Relaxed point defects in AlPS4 (I-4)

Each is one defect in a periodic cell, named by the atoms that it adds and removes. Nearby atoms may have rearranged, and its site needn't be the most stable one. Unless it was free, the lattice is the bulk crystal's, which may come from another functional.

One interstitial H atom (Al8HP8S32, charge +1), loosely relaxed in r2SCAN:
49
Lattice="-11.2136 0 0 0 -11.2136 0 -5.6068 -5.6068 8.7067" pbc="T T T"
Al -5.621 -11.221 0.045
Al -0.031 -5.551 0.013
Al -5.618 -5.621 0.053
H -9.633 -8.841 0.241
S -4.395 -9.66 1.142
S -1.248 -7.174 1.11
S -9.999 -4.013 1.103
S -4.4 -4.044 1.132
S -6.855 -1.577 1.121
S -1.27 -1.546 1.125
S -10.039 -9.733 1.172
S -6.846 -7.183 1.161
P -5.617 -8.427 2.228
P -11.236 -2.789 2.188
P -5.628 -2.807 2.208
P -11.282 -8.304 2.292
S -9.926 -7.147 3.239
S -10.002 -12.765 3.255
S -4.388 -12.79 3.281
S -12.415 -9.628 3.32
S -6.854 -9.65 3.316
S -4.365 -7.2 3.296
S -12.462 -4.03 3.259
S -6.866 -4.024 3.297
Al -8.434 -13.993 4.366
Al -14.042 -8.427 4.421
Al -8.403 -8.42 4.427
Al -2.828 -2.818 4.359
S -12.802 -12.509 5.511
S -7.221 -12.424 5.469
S -9.683 -9.955 5.495
S -4.037 -10.033 5.471
S -12.78 -6.867 5.477
S -7.205 -6.804 5.463
S -4.043 -4.401 5.464
S -9.682 -4.338 5.469
P -14.012 -5.62 6.534
P -8.455 -5.575 6.532
P -14.02 -11.255 6.563
P -8.449 -11.204 6.561
S -12.8 -15.605 7.635
S -7.182 -15.566 7.598
S -15.346 -12.45 7.619
S -9.662 -12.444 7.647
S -7.218 -9.962 7.636
S -15.23 -6.878 7.62
S -9.651 -6.813 7.633
S -12.817 -10.026 7.661
Al -5.689 -5.72 8.568

One interstitial H atom (Al8HP8S32, charge -1), loosely relaxed in r2SCAN:
49
Lattice="-11.2136 0 0 0 -11.2136 0 -5.6068 -5.6068 8.7067" pbc="T T T"
Al -11.061 -5.408 0.036
Al -5.63 -0.045 0.023
Al -11.191 -11.173 0.065
S -4.448 -4.173 1.036
S -9.973 -9.554 1.067
S -1.147 -7.001 1.07
S -6.856 -1.643 1.072
S -4.476 -9.677 1.154
S -6.989 -7.212 1.206
S -1.13 -1.502 1.248
S -9.809 -4.024 1.357
P -5.62 -2.894 2.141
P -5.716 -8.441 2.231
P -11.202 -8.308 2.151
P -11.113 -2.768 2.302
S -12.501 -9.561 3.126
S -4.359 -12.854 3.156
S -4.437 -7.184 3.24
S -9.963 -7.189 3.328
S -6.815 -4.06 3.306
S -12.407 -4.021 3.301
S -9.932 -12.757 3.421
S -6.886 -9.68 3.354
Al -2.832 -8.392 4.288
Al -2.811 -2.817 4.32
Al -8.355 -14.015 4.467
Al -8.483 -8.505 4.498
S -4.029 -9.993 5.332
S -12.836 -12.429 5.363
S -12.822 -6.859 5.441
S -9.725 -10.061 5.471
S -7.207 -6.879 5.486
S -9.615 -4.432 5.468
S -4.037 -4.363 5.459
S -7.264 -12.515 5.667
P -14.039 -11.201 6.47
P -14.016 -5.598 6.526
P -8.408 -5.642 6.58
P -8.623 -11.339 6.788
S -10.104 -12.677 7.444
S -12.742 -15.603 7.578
S -15.239 -12.391 7.607
S -12.832 -9.988 7.581
S -6.641 -9.562 7.586
H -5.593 -8.724 7.6
S -7.181 -15.614 7.66
S -9.635 -6.865 7.679
S -15.242 -6.803 7.655
Al -11.36 -11.345 8.687

One interstitial H atom (Al8HP8S32, atomic moments summing to 0.6 μB), loosely relaxed in r2SCAN:
49
Lattice="-11.2136 0 0 0 -11.2136 0 -5.6068 -5.6068 8.7067" pbc="T T T"
Al -5.62 -11.219 0.025
Al -5.644 -5.597 0.025
Al -0.087 -5.523 0.045
H -9.524 -9.227 0.203
S -4.422 -9.638 1.122
S -6.87 -7.163 1.127
S -10.003 -4.015 1.134
S -4.418 -4.035 1.123
S -6.862 -1.554 1.13
S -1.24 -1.591 1.123
S -9.792 -10.113 1.163
S -1.384 -6.924 1.241
P -5.643 -8.399 2.21
P -11.317 -8.198 2.23
P -11.23 -2.799 2.227
P -5.635 -2.792 2.206
S -10.007 -12.778 3.316
S -4.38 -12.783 3.272
S -12.46 -9.579 3.251
S -6.885 -9.604 3.303
S -4.399 -7.186 3.287
S -12.449 -4.016 3.331
S -6.867 -4.011 3.301
S -10.001 -7.064 3.354
Al -8.416 -13.983 4.404
Al -2.834 -14.018 4.387
Al -8.46 -8.355 4.378
Al -2.831 -8.439 4.37
S -12.77 -6.862 5.389
S -12.842 -12.477 5.536
S -7.205 -12.405 5.486
S -4.068 -10.014 5.464
S -9.683 -9.948 5.456
S -7.2 -6.815 5.476
S -4.045 -4.395 5.462
S -9.627 -4.308 5.558
P -8.448 -11.163 6.546
P -14.011 -5.673 6.478
P -14.078 -11.228 6.582
P -8.392 -5.575 6.586
S -15.265 -6.989 7.422
S -12.782 -15.649 7.567
S -9.672 -12.402 7.629
S -7.221 -9.905 7.598
S -7.098 -15.619 7.672
S -15.363 -12.42 7.671
S -12.843 -9.991 7.651
S -9.625 -6.813 7.662
Al -5.554 -5.789 8.617
